Relaxed crystal structures

PbS2 (I4/mcm), relaxed in HSE06:
{"group": "I4/mcm", "cell": {"a": 6.131, "c": 7.569}, "sites": [["Pb", "4a", 0, 0, 0.25], ["S", "8h", 0.1194, 0.6194, 0]]}

Pb15PdS32 (I4), relaxed in HSE06:
{"group": "I4", "cell": {"a": 12.2, "c": 15.487}, "sites": [["Pd", "2a", 0, 0, 0.1047], ["Pb", "2a", 0, 0, 0.2891], ["Pb", "2a", 0, 0, 0.5238], ["Pb", "2a", 0, 0, 0.7736], ["Pb", "4b", 0, 0.5, 0.0017], ["Pb", "4b", 0, 0.5, 0.2549], ["Pb", "8c", 0.2457, 0.2409, 0.9971], ["Pb", "8c", 0.2509, 0.2534, 0.2498], ["S", "8c", 0.1817, -0.0623, 0.116], ["S", "8c", 0.3011, 0.0575, 0.1187], ["S", "8c", 0.1966, 0.0645, 0.378], ["S", "8c", 0.3108, -0.0608, 0.3732], ["S", "8c", 0.1932, -0.0596, 0.6261], ["S", "8c", 0.3158, 0.0582, 0.6245], ["S", "8c", 0.1949, 0.0664, 0.8694], ["S", "8c", 0.3078, -0.0602, 0.8702]]}

Pb15NiS32 (I4), relaxed in HSE06:
{"group": "I4", "cell": {"a": 12.158, "c": 15.474}, "sites": [["Ni", "2a", 0, 0, 0.106], ["Pb", "2a", 0, 0, 0.2857], ["Pb", "2a", 0, 0, 0.522], ["Pb", "2a", 0, 0, 0.7714], ["Pb", "4b", 0, 0.5, 0.0017], ["Pb", "4b", 0, 0.5, 0.2554], ["Pb", "8c", 0.2449, 0.2387, 0.998], ["Pb", "8c", 0.2504, 0.2519, 0.2497], ["S", "8c", 0.172, -0.0595, 0.1157], ["S", "8c", 0.2973, 0.0559, 0.1185], ["S", "8c", 0.1956, 0.0646, 0.3786], ["S", "8c", 0.3102, -0.061, 0.3738], ["S", "8c", 0.1936, -0.0594, 0.6261], ["S", "8c", 0.3176, 0.058, 0.6247], ["S", "8c", 0.1949, 0.0669, 0.8685], ["S", "8c", 0.3077, -0.0606, 0.8699]]}

Pb15NiS32 (I4), relaxed in HSEsol:
{"group": "I4", "cell": {"a": 12.019, "c": 15.206}, "sites": [["Ni", "2a", 0, 0, 0.1055], ["Pb", "2a", 0, 0, 0.2842], ["Pb", "2a", 0, 0, 0.5184], ["Pb", "2a", 0, 0, 0.7696], ["Pb", "4b", 0, 0.5, -0.0007], ["Pb", "4b", 0, 0.5, 0.2533], ["Pb", "8c", 0.2457, 0.2404, 0.9985], ["Pb", "8c", 0.2503, 0.2518, 0.2492], ["S", "8c", 0.1716, -0.0603, 0.1162], ["S", "8c", 0.299, 0.0548, 0.1197], ["S", "8c", 0.1958, 0.0652, 0.3789], ["S", "8c", 0.3097, -0.0628, 0.3742], ["S", "8c", 0.1914, -0.0586, 0.6268], ["S", "8c", 0.3179, 0.0579, 0.6247], ["S", "8c", 0.1947, 0.0669, 0.8699], ["S", "8c", 0.3077, -0.062, 0.8708]]}

Pb15PtS32 (I4), relaxed in HSE06:
{"group": "I4", "cell": {"a": 12.206, "c": 15.516}, "sites": [["Pt", "2a", 0, 0, 0.1095], ["Pb", "2a", 0, 0, 0.2933], ["Pb", "2a", 0, 0, 0.5256], ["Pb", "2a", 0, 0, 0.7744], ["Pb", "4b", 0, 0.5, 0.002], ["Pb", "4b", 0, 0.5, 0.2552], ["Pb", "8c", 0.2456, 0.2401, 0.9962], ["Pb", "8c", 0.2511, 0.2531, 0.2492], ["S", "8c", 0.1809, -0.0625, 0.1156], ["S", "8c", 0.3005, 0.0575, 0.1184], ["S", "8c", 0.199, 0.0656, 0.378], ["S", "8c", 0.3111, -0.0613, 0.3732], ["S", "8c", 0.1932, -0.0589, 0.6263], ["S", "8c", 0.3166, 0.0581, 0.6245], ["S", "8c", 0.1954, 0.0669, 0.8688], ["S", "8c", 0.3071, -0.0606, 0.8698]]}

Pb15RhS32 (I4), relaxed in HSE06:
{"group": "I4", "cell": {"a": 12.236, "c": 15.262}, "sites": [["Rh", "2a", 0, 0, 0.1171], ["Pb", "2a", 0, 0, 0.2901], ["Pb", "2a", 0, 0, 0.5229], ["Pb", "2a", 0, 0, 0.7728], ["Pb", "4b", 0, 0.5, -0.0006], ["Pb", "4b", 0, 0.5, 0.2516], ["Pb", "8c", 0.2415, 0.2377, 0.9971], ["Pb", "8c", 0.2483, 0.2524, 0.2473], ["S", "8c", 0.1807, -0.0615, 0.1177], ["S", "8c", 0.3019, 0.0566, 0.1189], ["S", "8c", 0.1961, 0.0633, 0.3764], ["S", "8c", 0.31, -0.0606, 0.3717], ["S", "8c", 0.1926, -0.0583, 0.6267], ["S", "8c", 0.3154, 0.058, 0.6244], ["S", "8c", 0.1951, 0.0658, 0.8696], ["S", "8c", 0.3076, -0.0602, 0.8711]]}

Pb15RhS32 (P1), relaxed in HSE06:
{"group": "P1", "cell": {"a": 10.384, "b": 10.375, "c": 11.586, "alpha": 111.78, "beta": 86.59, "gamma": 97.92}, "sites": [["Rh", "1a", 0.941, 0.1198, 0.151], ["Pb", "1a", 0.8549, 0.2903, 0.3656], ["Pb", "1a", 0.744, 0.518, 0.6488], ["Pb", "1a", 0.6404, 0.7627, 0.947], ["Pb", "1a", 0.4966, 0.0027, 0.2512], ["Pb", "1a", 0.3731, 0.2518, 0.5713], ["Pb", "1a", 0.2542, 0.5056, 0.8756], ["Pb", "1a", 0.121, 0.7539, 0.1779], ["Pb", "1a", 0.0012, -0.0048, 0.4962], ["Pb", "1a", 0.8855, 0.2378, 0.8187], ["Pb", "1a", 0.7472, 0.4949, 0.1244], ["Pb", "1a", 0.6139, 0.752, 0.4392], ["Pb", "1a", 0.502, -0.0022, 0.7552], ["Pb", "1a", 0.3628, 0.2463, 0.0628], ["Pb", "1a", 0.2429, 0.5087, 0.3828], ["Pb", "1a", 0.118, 0.7752, 0.7167], ["S", "1a", 0.092, 0.0559, 0.2552], ["S", "1a", 0.0938, 0.3024, 0.1384], ["S", "1a", 0.7904, 0.1827, 0.0453], ["S", "1a", 0.7858, 0.9411, 0.1688], ["S", "1a", 0.8524, 0.5624, 0.8911], ["S", "1a", 0.841, 0.8096, 0.7652], ["S", "1a", 0.5288, 0.6822, 0.6699], ["S", "1a", 0.5381, 0.4318, 0.8006], ["S", "1a", 0.5953, 0.0644, 0.5098], ["S", "1a", 0.5833, 0.3107, 0.3864], ["S", "1a", 0.2704, 0.1798, 0.2892], ["S", "1a", 0.2864, 0.9393, 0.422], ["S", "1a", 0.3457, 0.566, 0.1376], ["S", "1a", 0.3448, 0.8103, 0.0083], ["S", "1a", 0.036, 0.6748, 0.9211], ["S", "1a", 0.0329, 0.4215, 0.0478], ["S", "1a", 0.1007, 0.0645, 0.7539], ["S", "1a", 0.0902, 0.3072, 0.6328], ["S", "1a", 0.778, 0.1762, 0.5487], ["S", "1a", 0.7896, 0.931, 0.6724], ["S", "1a", 0.8453, 0.572, 0.3891], ["S", "1a", 0.8448, 0.8172, 0.2555], ["S", "1a", 0.529, 0.6811, 0.1741], ["S", "1a", 0.5355, 0.4355, 0.296], ["S", "1a", 0.6101, 0.0629, 0.0158], ["S", "1a", 0.5938, 0.3081, 0.8895], ["S", "1a", 0.2838, 0.1771, 0.7909], ["S", "1a", 0.2972, 0.9373, 0.9195], ["S", "1a", 0.347, 0.5653, 0.6408], ["S", "1a", 0.3401, 0.814, 0.5105], ["S", "1a", 0.0295, 0.6821, 0.4212], ["S", "1a", 0.0384, 0.4409, 0.5537]]}

Pb15NiS32 (P1), no spin, relaxed in HSE06:
{"group": "P1", "cell": {"a": 10.369, "b": 10.349, "c": 11.562, "alpha": 111.45, "beta": 86.62, "gamma": 98.18}, "sites": [["Ni", "1a", 0.9476, 0.1062, 0.1343], ["Pb", "1a", 0.8569, 0.2846, 0.3574], ["Pb", "1a", 0.7475, 0.5143, 0.6442], ["Pb", "1a", 0.6379, 0.7622, 0.9435], ["Pb", "1a", 0.4922, 0.0048, 0.2508], ["Pb", "1a", 0.3771, 0.2537, 0.5733], ["Pb", "1a", 0.2508, 0.5003, 0.8748], ["Pb", "1a", 0.1218, 0.7532, 0.1794], ["Pb", "1a", 0.0013, -0.0037, 0.5008], ["Pb", "1a", 0.8838, 0.2413, 0.8167], ["Pb", "1a", 0.746, 0.5018, 0.1269], ["Pb", "1a", 0.6159, 0.7527, 0.4409], ["Pb", "1a", 0.503, -0.0007, 0.7536], ["Pb", "1a", 0.3628, 0.2469, 0.063], ["Pb", "1a", 0.2446, 0.5122, 0.3877], ["Pb", "1a", 0.1184, 0.7739, 0.7168], ["S", "1a", 0.0859, 0.0542, 0.2445], ["S", "1a", 0.0879, 0.2899, 0.1345], ["S", "1a", 0.7999, 0.1768, 0.0476], ["S", "1a", 0.796, 0.9449, 0.1615], ["S", "1a", 0.8523, 0.5604, 0.8904], ["S", "1a", 0.8416, 0.8073, 0.763], ["S", "1a", 0.5307, 0.6825, 0.6686], ["S", "1a", 0.5388, 0.4299, 0.799], ["S", "1a", 0.5935, 0.0669, 0.5123], ["S", "1a", 0.5785, 0.31, 0.3876], ["S", "1a", 0.2661, 0.1757, 0.2834], ["S", "1a", 0.286, 0.9396, 0.4203], ["S", "1a", 0.3463, 0.5654, 0.1374], ["S", "1a", 0.346, 0.8111, 0.0088], ["S", "1a", 0.0369, 0.672, 0.9219], ["S", "1a", 0.0328, 0.4164, 0.0478], ["S", "1a", 0.0991, 0.064, 0.7538], ["S", "1a", 0.0887, 0.3126, 0.6385], ["S", "1a", 0.7777, 0.1784, 0.5519], ["S", "1a", 0.7916, 0.9299, 0.67], ["S", "1a", 0.8419, 0.5766, 0.3899], ["S", "1a", 0.848, 0.8191, 0.2504], ["S", "1a", 0.5308, 0.6806, 0.1723], ["S", "1a", 0.5314, 0.4379, 0.2988], ["S", "1a", 0.6162, 0.0622, 0.0167], ["S", "1a", 0.5932, 0.3062, 0.8897], ["S", "1a", 0.2826, 0.1769, 0.7922], ["S", "1a", 0.3, 0.9396, 0.9203], ["S", "1a", 0.3481, 0.5656, 0.6391], ["S", "1a", 0.3381, 0.814, 0.5101], ["S", "1a", 0.0273, 0.687, 0.4237], ["S", "1a", 0.0377, 0.4464, 0.5576]]}

Pb15RhS32 (C2), relaxed in HSE06:
{"group": "C2", "cell": {"a": 12.26, "b": 15.241, "c": 12.224, "beta": 89.93}, "sites": [["Rh", "2a", 0, 0.1165, 0], ["Pb", "2a", 0, 0.2894, 0], ["Pb", "2a", 0, 0.5219, 0], ["Pb", "2a", 0, 0.7765, 0], ["Pb", "2b", 0, -0.0051, 0.5], ["Pb", "2b", 0, 0.2515, 0.5], ["Pb", "2b", 0, 0.4983, 0.5], ["Pb", "2b", 0, 0.7461, 0.5], ["Pb", "4c", 0.2379, 0.998, 0.2416], ["Pb", "4c", 0.2559, 0.2473, 0.2539], ["Pb", "4c", 0.2596, 0.4983, 0.2465], ["Pb", "4c", 0.2555, 0.7478, 0.2501], ["S", "4c", 0.1805, 0.119, -0.0619], ["S", "4c", 0.0607, 0.118, 0.1807], ["S", "4c", 0.1974, 0.3749, 0.0622], ["S", "4c", -0.0621, 0.3749, 0.198], ["S", "4c", 0.2002, 0.6221, -0.058], ["S", "4c", 0.0578, 0.6296, 0.1846], ["S", "4c", 0.1951, 0.8702, 0.0671], ["S", "4c", -0.0662, 0.8707, 0.1971], ["S", "4c", 0.1847, 0.122, 0.4426], ["S", "4c", -0.0572, 0.1188, 0.3021], ["S", "4c", 0.1918, 0.3717, 0.561], ["S", "4c", 0.0615, 0.3726, 0.3119], ["S", "4c", 0.1909, 0.621, 0.443], ["S", "4c", -0.0576, 0.6241, 0.308], ["S", "4c", 0.1907, 0.8707, 0.5606], ["S", "4c", 0.0603, 0.8712, 0.3089]]}

Pb15ZnS32 (C2), relaxed in HSE06:
{"group": "I2", "cell": {"a": 12.048, "b": 12.43, "c": 15.243, "beta": 89.61}, "sites": [["Zn", "2a", 0, 0.0762, 0], ["Pb", "2a", 0, 0.4961, 0], ["Pb", "2b", 0.5, -0.005, 0], ["Pb", "2b", 0.5, 0.5165, 0], ["Pb", "4c", 0.255, 0.2545, -0.0007], ["Pb", "4c", 0.2453, 0.7585, 0.001], ["Pb", "4c", 0.0017, 0.998, 0.2442], ["Pb", "4c", 0.004, 0.5011, 0.2497], ["Pb", "4c", 0.2584, 0.2541, 0.2516], ["Pb", "4c", 0.7406, 0.2526, 0.2529], ["S", "4c", 0.1844, -0.0572, 0.1267], ["S", "4c", 0.0586, 0.1955, 0.1145], ["S", "4c", -0.1655, 0.057, 0.1035], ["S", "4c", -0.0601, -0.195, 0.1355], ["S", "4c", 0.7076, -0.056, 0.1104], ["S", "4c", 0.5617, 0.1876, 0.1317], ["S", "4c", 0.3075, 0.0592, 0.1291], ["S", "4c", 0.4413, -0.185, 0.1173], ["S", "4c", 0.1918, 0.4431, 0.1244], ["S", "4c", 0.0601, 0.6868, 0.1373], ["S", "4c", -0.1912, 0.5597, 0.1294], ["S", "4c", -0.0599, 0.3164, 0.1158], ["S", "4c", 0.6871, 0.4418, 0.1281], ["S", "4c", 0.5626, 0.697, 0.1162], ["S", "4c", 0.3126, 0.5617, 0.1266], ["S", "4c", 0.4428, 0.3083, 0.1315]]}

Pb15CrS32 (I4), relaxed in HSE06:
{"group": "I4", "cell": {"a": 12.245, "c": 15.296}, "sites": [["Cr", "2a", 0, 0, 0.0868], ["Pb", "2a", 0, 0, 0.2825], ["Pb", "2a", 0, 0, 0.5205], ["Pb", "2a", 0, 0, 0.7717], ["Pb", "4b", 0, 0.5, 0.0018], ["Pb", "4b", 0, 0.5, 0.2536], ["Pb", "8c", 0.247, 0.2426, 0.9995], ["Pb", "8c", 0.2516, 0.2545, 0.251], ["S", "8c", 0.1842, -0.0599, 0.116], ["S", "8c", 0.3045, 0.0591, 0.1183], ["S", "8c", 0.1931, 0.0615, 0.3769], ["S", "8c", 0.31, -0.0603, 0.3731], ["S", "8c", 0.1926, -0.0603, 0.6261], ["S", "8c", 0.313, 0.0586, 0.6247], ["S", "8c", 0.1938, 0.0647, 0.8713], ["S", "8c", 0.3087, -0.0594, 0.8705]]}

Pb15RhS32 (P1), relaxed in HSE06:
{"group": "P1", "cell": {"a": 9.834, "b": 10.396, "c": 12.174, "alpha": 107.03, "beta": 90.03, "gamma": 75.13}, "sites": [["Rh", "1a", 0.8219, 0.1206, 0.0298], ["Pb", "1a", 0.5659, 0.2958, 0.075], ["Pb", "1a", 0.2208, 0.5155, 0.1271], ["Pb", "1a", 0.8709, 0.7657, 0.1814], ["Pb", "1a", 0.4937, -0.0029, 0.2475], ["Pb", "1a", 0.1171, 0.2381, 0.3071], ["Pb", "1a", 0.7507, 0.5073, 0.3805], ["Pb", "1a", 0.3749, 0.7601, 0.4428], ["Pb", "1a", -0.0028, -0.0017, 0.5032], ["Pb", "1a", 0.6165, 0.2528, 0.5627], ["Pb", "1a", 0.2462, 0.4987, 0.6194], ["Pb", "1a", 0.8815, 0.7503, 0.6962], ["Pb", "1a", 0.5065, 0.0032, 0.7534], ["Pb", "1a", 0.1182, 0.2399, 0.8169], ["Pb", "1a", 0.7399, 0.5075, 0.8745], ["Pb", "1a", 0.3391, 0.7708, 0.9375], ["S", "1a", 0.7879, 0.0606, 0.1966], ["S", "1a", 0.9101, 0.3035, 0.1385], ["S", "1a", 0.8484, 0.1849, 0.8637], ["S", "1a", 0.7315, 0.939, 0.9223], ["S", "1a", 0.0293, 0.5643, 0.328], ["S", "1a", 0.1596, 0.8141, 0.2636], ["S", "1a", 0.0892, 0.6802, 0.9834], ["S", "1a", 0.9658, 0.4225, 0.0453], ["S", "1a", 0.2888, 0.0626, 0.4552], ["S", "1a", 0.4114, 0.3107, 0.3867], ["S", "1a", 0.3409, 0.179, 0.1056], ["S", "1a", 0.2235, 0.9361, 0.1776], ["S", "1a", 0.5377, 0.5698, 0.5825], ["S", "1a", 0.6605, 0.8159, 0.5108], ["S", "1a", 0.5929, 0.6857, 0.2329], ["S", "1a", 0.4672, 0.4408, 0.3061], ["S", "1a", 0.7895, 0.0627, 0.7138], ["S", "1a", 0.9047, 0.3077, 0.6371], ["S", "1a", 0.8469, 0.1804, 0.3473], ["S", "1a", 0.7221, 0.9414, 0.4267], ["S", "1a", 0.0344, 0.5614, 0.8304], ["S", "1a", 0.1603, 0.8028, 0.7549], ["S", "1a", 0.093, 0.6782, 0.4795], ["S", "1a", 0.9685, 0.4289, 0.5499], ["S", "1a", 0.2923, 0.0653, 0.9483], ["S", "1a", 0.4077, 0.3139, 0.8832], ["S", "1a", 0.3477, 0.1797, 0.6073], ["S", "1a", 0.2205, 0.9311, 0.674], ["S", "1a", 0.5293, 0.5769, 0.08], ["S", "1a", 0.666, 0.8229, 0.0134], ["S", "1a", 0.5916, 0.6869, 0.7375], ["S", "1a", 0.4702, 0.4378, 0.7992]]}

Pb15NiS32 (C2), relaxed in HSE06:
{"group": "C2", "cell": {"a": 15.072, "b": 17.548, "c": 11.465, "beta": 130.98}, "sites": [["Ni", "2a", 0, 0.0914, 0], ["Pb", "2a", 0, 0.2694, 0], ["Pb", "2a", 0, 0.5159, 0], ["Pb", "2a", 0, 0.7603, 0], ["Pb", "2b", 0, -0.0139, 0.5], ["Pb", "2b", 0, 0.2398, 0.5], ["Pb", "2b", 0, 0.4814, 0.5], ["Pb", "2b", 0, 0.7372, 0.5], ["Pb", "4c", 0.2499, 0.2417, 0.5001], ["Pb", "4c", 0.2438, -0.007, 0.4934], ["Pb", "4c", 0.2354, 1.0016, -0.0067], ["Pb", "4c", 0.2499, 0.2592, -0.002], ["S", "4c", 0.191, 0.0782, 0.1991], ["S", "4c", 0.0555, 0.12, -0.1311], ["S", "4c", 0.0025, -0.068, -0.2538], ["S", "4c", 0.1951, -0.125, 0.1297], ["S", "4c", 0.5061, 0.3142, 0.7535], ["S", "4c", 0.3107, 0.3734, 0.3676], ["S", "4c", 0.2444, 0.1908, 0.2526], ["S", "4c", 0.4322, 0.1242, 0.6245], ["S", "4c", 0.0004, 0.3144, -0.2506], ["S", "4c", -0.1849, 0.3756, -0.632], ["S", "4c", -0.2483, 0.1835, -0.7497], ["S", "4c", -0.0674, 0.1225, -0.3702], ["S", "4c", 0.2481, 0.5654, 0.2464], ["S", "4c", 0.055, 0.6265, -0.1359], ["S", "4c", -0.0003, 0.4324, -0.2559], ["S", "4c", 0.1932, 0.3802, 0.1289]]}

Pb15RhS32 (C2), relaxed in HSE06:
{"group": "C2", "cell": {"a": 15.119, "b": 17.523, "c": 11.472, "beta": 131.02}, "sites": [["Rh", "2a", 0, 0.0827, 0], ["Pb", "2a", 0, 0.2631, 0], ["Pb", "2a", 0, 0.5137, 0], ["Pb", "2a", 0, 0.7563, 0], ["Pb", "2b", 0, -0.0137, 0.5], ["Pb", "2b", 0, 0.2429, 0.5], ["Pb", "2b", 0, 0.4829, 0.5], ["Pb", "2b", 0, 0.7403, 0.5], ["Pb", "4c", 0.2518, 0.2451, 0.5016], ["Pb", "4c", 0.244, -0.0018, 0.493], ["Pb", "4c", 0.2391, 0.9969, -0.0034], ["Pb", "4c", 0.2514, 0.258, -0.0007], ["S", "4c", 0.2024, 0.0757, 0.2117], ["S", "4c", 0.0549, 0.1201, -0.1346], ["S", "4c", 0.0035, -0.0678, -0.2528], ["S", "4c", 0.1964, -0.1253, 0.1304], ["S", "4c", 0.5051, 0.3142, 0.7518], ["S", "4c", 0.3128, 0.3738, 0.3676], ["S", "4c", 0.2471, 0.1904, 0.2546], ["S", "4c", 0.4303, 0.1248, 0.6248], ["S", "4c", 0.0021, 0.3138, -0.2498], ["S", "4c", -0.1832, 0.3756, -0.6312], ["S", "4c", -0.2503, 0.184, -0.75], ["S", "4c", -0.0686, 0.1239, -0.3728], ["S", "4c", 0.2463, 0.5657, 0.2468], ["S", "4c", 0.0526, 0.6259, -0.1356], ["S", "4c", 0.0027, 0.4321, -0.2535], ["S", "4c", 0.1951, 0.379, 0.1288]]}

Pb15PtS32 (C2), no spin, relaxed in HSE06:
{"group": "C2", "cell": {"a": 15.174, "b": 17.563, "c": 11.501, "beta": 131.12}, "sites": [["Pt", "2a", 0, 0.0935, 0], ["Pb", "2a", 0, 0.2693, 0], ["Pb", "2a", 0, 0.5165, 0], ["Pb", "2a", 0, 0.7597, 0], ["Pb", "2b", 0, -0.0138, 0.5], ["Pb", "2b", 0, 0.24, 0.5], ["Pb", "2b", 0, 0.4806, 0.5], ["Pb", "2b", 0, 0.7385, 0.5], ["Pb", "4c", 0.2514, 0.2424, 0.5025], ["Pb", "4c", 0.2448, -0.0067, 0.496], ["Pb", "4c", 0.2366, 0.9985, -0.0083], ["Pb", "4c", 0.2506, 0.2588, -0.0021], ["S", "4c", 0.2002, 0.0822, 0.2079], ["S", "4c", 0.0586, 0.118, -0.1385], ["S", "4c", 0.0028, -0.0687, -0.2541], ["S", "4c", 0.1952, -0.1255, 0.1299], ["S", "4c", 0.5055, 0.3135, 0.7527], ["S", "4c", 0.3105, 0.375, 0.3672], ["S", "4c", 0.2488, 0.1957, 0.2565], ["S", "4c", 0.4313, 0.1243, 0.6245], ["S", "4c", 0.0014, 0.3129, -0.2503], ["S", "4c", -0.1845, 0.3756, -0.6318], ["S", "4c", -0.2487, 0.1839, -0.7504], ["S", "4c", -0.0693, 0.121, -0.3765], ["S", "4c", 0.2466, 0.5658, 0.2443], ["S", "4c", 0.054, 0.626, -0.1361], ["S", "4c", 0, 0.431, -0.2563], ["S", "4c", 0.1932, 0.3814, 0.1285]]}

Pb15NiS32 (C2), relaxed in HSE06:
{"group": "I2", "cell": {"a": 12.05, "b": 12.428, "c": 15.159, "beta": 89.75}, "sites": [["Ni", "2a", 0, 0.0681, 0], ["Pb", "2a", 0, 0.4945, 0], ["Pb", "2b", 0.5, -0.005, 0], ["Pb", "2b", 0.5, 0.5159, 0], ["Pb", "4c", 0.2536, 0.2529, -0.0008], ["Pb", "4c", 0.2439, 0.7589, 0.0008], ["Pb", "4c", 0.0009, 1.0014, 0.2439], ["Pb", "4c", 0.0044, 0.4995, 0.2496], ["Pb", "4c", 0.2601, 0.2525, 0.2509], ["Pb", "4c", 0.7395, 0.2533, 0.2526], ["S", "4c", 0.1813, -0.0552, 0.1248], ["S", "4c", 0.0576, 0.1909, 0.1087], ["S", "4c", -0.1632, 0.0593, 0.1009], ["S", "4c", -0.0601, -0.1943, 0.1347], ["S", "4c", 0.7099, -0.0541, 0.109], ["S", "4c", 0.561, 0.1872, 0.1318], ["S", "4c", 0.3063, 0.059, 0.1286], ["S", "4c", 0.4414, -0.1845, 0.1178], ["S", "4c", 0.1912, 0.443, 0.1252], ["S", "4c", 0.0599, 0.6873, 0.1368], ["S", "4c", -0.1906, 0.5594, 0.1295], ["S", "4c", -0.0581, 0.3137, 0.1153], ["S", "4c", 0.6872, 0.4422, 0.1283], ["S", "4c", 0.5626, 0.6975, 0.1171], ["S", "4c", 0.312, 0.5615, 0.127], ["S", "4c", 0.4431, 0.3087, 0.132]]}
